Relaxed surfaces of Zr5Sb3N (P63/mcm)

Miller indices refer to the conventional cell with roughly a = 8.4 Å, c = 5.9 Å. A slab's termination, or an adsorbate's site, needn't be the most stable one. Unless it was free, the lattice is the bulk crystal's, which may come from another functional.

A (10-10) slab (4 N, 12 Sb and 20 Zr atoms), relaxed in RPBE:
36
Lattice="5.8976 0 0 0 8.4408 0 0 0 28.2148" pbc="T T F"
Sb 1.474 2.535 7.368
Sb 4.423 5.906 7.368
Zr 0 0 8.053
Zr 2.949 0 8.053
Zr 4.423 3.33 8.9
Zr 1.474 5.111 8.9
Sb 4.423 0.81 10.436
Zr 1.474 2.36 10.436
Zr 4.423 6.08 10.436
Sb 1.474 7.631 10.436
N 0 4.22 10.456
N 2.949 4.22 10.456
Zr 4.423 3.304 12.059
Zr 1.474 5.137 12.059
Zr 0 0 12.882
Zr 2.949 0 12.882
Sb 1.474 2.512 13.405
Sb 4.423 5.928 13.405
Sb 4.423 1.708 14.81
Sb 1.474 6.733 14.81
Zr 0 4.22 15.333
Zr 2.949 4.22 15.333
Zr 1.474 0.917 16.156
Zr 4.423 7.524 16.156
N 0 0 17.759
N 2.949 0 17.759
Zr 4.423 1.86 17.779
Sb 1.474 3.411 17.779
Sb 4.423 5.03 17.779
Zr 1.474 6.581 17.779
Zr 1.474 0.891 19.315
Zr 4.423 7.55 19.315
Zr 0 4.22 20.162
Zr 2.949 4.22 20.162
Sb 4.423 1.685 20.846
Sb 1.474 6.756 20.846

A (10-10) slab with H added as an adsorbate (1 H, 8 N, 24 Sb and 40 Zr atoms), relaxed in RPBE with the first 36 atoms held:
73
Lattice="5.8976 8.4408 0 -5.8976 8.4408 0 0 0 28.2148" pbc="T T F"
Sb 1.474 2.535 6.118
Sb -1.474 5.906 6.118
Sb 1.474 10.976 6.118
Sb -1.474 14.347 6.118
Zr 0 0 6.803
Zr -2.949 8.441 6.803
Zr 0 8.441 6.803
Zr 2.949 8.441 6.803
Zr -1.474 3.33 7.65
Zr 1.474 5.111 7.65
Zr -1.474 11.771 7.65
Zr 1.474 13.552 7.65
Zr 1.474 2.36 9.186
N -2.949 4.22 9.206
N 0 4.22 9.206
N 2.949 4.22 9.206
Zr -1.474 6.08 9.186
Sb -4.423 7.631 9.186
Sb 1.474 7.631 9.186
Sb -1.474 9.251 9.186
Sb 4.423 9.251 9.186
Zr 1.474 10.801 9.186
N 0 12.661 9.206
Zr -1.474 14.521 9.186
Zr -1.474 3.304 10.809
Zr 1.474 5.137 10.809
Zr -1.474 11.745 10.809
Zr 1.474 13.578 10.809
Zr 0 0 11.632
Zr -2.949 8.441 11.632
Zr 0 8.441 11.632
Zr 2.949 8.441 11.632
Sb 1.474 2.512 12.155
Sb -1.474 5.928 12.155
Sb 1.474 10.953 12.155
Sb -1.474 14.369 12.155
Sb 4.423 10.151 13.55
Sb -4.425 6.738 13.567
Sb 1.476 6.738 13.567
Sb -1.474 10.151 13.569
Zr 0.009 4.218 14.071
Zr -2.945 12.663 14.09
Zr -0.003 12.664 14.09
Zr 2.941 12.658 14.071
Zr -1.476 7.532 14.901
Zr 4.422 7.528 14.909
Zr -4.416 9.365 14.914
Zr 1.466 9.364 14.915
N 0.001 0.025 16.502
Sb 1.475 3.422 16.54
Sb -1.475 5.034 16.475
Zr -4.407 6.59 16.539
Zr 1.464 6.588 16.537
N -2.944 8.431 16.545
N 0.001 8.429 16.545
N 2.953 8.468 16.502
Zr -1.472 10.301 16.541
Zr 4.427 10.315 16.501
Sb 1.473 11.864 16.539
Sb -1.474 13.473 16.545
Zr -1.464 7.512 18.071
Zr 4.429 7.585 18.071
Zr -4.416 9.352 18.079
Zr 1.484 9.354 18.079
Zr -2.932 4.345 18.89
Zr -0.016 4.345 18.89
Zr -2.936 12.622 18.929
Zr -0.012 12.624 18.93
H -1.472 5.681 19.609
Sb -4.63 6.788 19.597
Sb 1.682 6.788 19.595
Sb -1.474 10.076 19.61
Sb 4.423 10.222 19.552
